Relaxed structures: I41/amd Sn(110) on I41md TaP(001)

4 cells of Sn(110) on 5 of TaP(001), with [001] along [010]; the film is strained by +4.2% and +0.5% in the plane and −1.3% along its normal. The learned potential PET-MAD placed the film on the substrate, for up to three pairs of terminations. DFT then relaxed up to 6 Å on each side of the interface, with the rest of the substrate held and the rest of the film rigid, and the same atoms of each slab alone.

The interface (P25Sn24Ta25), relaxed in r2SCAN+rVV10:
74
Lattice="3.3177 0 0 0 16.5885 0 0 0 38.4" pbc="T T F"
P 1.663 1.647 7.02
P 1.663 4.965 7.02
P 1.663 8.282 7.02
P 1.663 11.6 7.02
P 1.663 14.918 7.02
Ta 0.007 3.304 7.935
Ta 0.007 6.622 7.935
Ta 0.007 9.94 7.935
Ta 0.007 13.258 7.935
Ta 0.007 16.575 7.935
P 0.003 1.648 9.874
P 0.003 4.966 9.874
P 0.003 8.284 9.874
P 0.003 11.601 9.874
P 0.003 14.919 9.874
Ta 1.66 3.307 10.841
Ta 1.66 6.625 10.841
Ta 1.66 9.943 10.841
Ta 1.66 13.261 10.841
Ta 1.66 16.578 10.841
P 0 0 12.716
P 0 3.318 12.716
P 0 6.635 12.716
P 0 9.953 12.716
P 0 13.271 12.716
Ta 1.659 1.659 13.659
Ta 1.659 4.977 13.659
Ta 1.659 8.294 13.659
Ta 1.659 11.612 13.659
Ta 1.659 14.93 13.659
P 1.658 0 15.514
P 1.658 3.332 15.541
P 1.657 13.257 15.542
P 1.658 6.634 15.575
P 1.657 9.956 15.576
Ta 0 1.658 16.442
Ta 3.316 14.93 16.444
Ta 3.317 4.964 16.534
Ta 3.317 8.295 16.538
Ta 3.316 11.625 16.536
P 1.66 1.647 18.3
P 1.656 14.944 18.301
P 1.658 4.929 18.465
P 1.657 8.297 18.463
P 1.657 11.663 18.47
Ta 3.317 0.002 19.212
Ta 0.004 3.23 19.312
Ta 3.313 6.602 19.332
Ta 0.001 9.991 19.336
Ta 3.312 13.362 19.317
Sn 1.697 1.682 21.267
Sn 1.617 14.92 21.266
Sn 1.642 6.85 21.731
Sn 1.668 9.776 21.744
Sn 3.312 4.378 22.108
Sn 3.313 12.242 22.144
Sn 1.661 0.005 23.729
Sn 1.665 8.28 24.483
Sn 3.247 5.51 25.151
Sn 0.099 11.034 25.183
Sn 0.356 2.217 25.406
Sn 2.981 14.378 25.398
Sn 0.01 0.005 27.413
Sn 1.669 4.152 27.413
Sn 0.01 8.299 27.413
Sn 1.669 12.446 27.413
Sn 2.5 2.079 29.494
Sn 0.841 6.226 29.494
Sn 2.5 10.373 29.494
Sn 0.841 14.52 29.494
Sn 0.032 4.14 31.446
Sn 1.691 8.287 31.446
Sn 0.032 12.434 31.446
Sn 1.691 16.581 31.446

The strained slab of I41/amd Sn(110) alone (Sn24), relaxed in r2SCAN+rVV10:
24
Lattice="3.3177 0 0 0 16.5885 0 0 0 24" pbc="T T F"
Sn 0.581 15.298 6.766
Sn 2.831 1.843 6.99
Sn 1.771 4.901 6.981
Sn 2.569 13.242 8.58
Sn 1.781 7.337 8.798
Sn 2.617 10.212 8.76
Sn 1.871 16.525 9.163
Sn 0.125 3.798 9.303
Sn 2.933 6.12 11.247
Sn 0.984 10.308 11.287
Sn 2.814 14.385 11.275
Sn 1.323 1.928 11.351
Sn 0.008 0.005 13.244
Sn 1.667 4.152 13.244
Sn 0.008 8.299 13.244
Sn 1.667 12.446 13.244
Sn 2.497 2.079 15.324
Sn 0.838 6.226 15.324
Sn 2.497 10.373 15.324
Sn 0.838 14.521 15.324
Sn 0.029 4.14 17.276
Sn 1.688 8.287 17.276
Sn 0.029 12.434 17.276
Sn 1.688 16.582 17.276
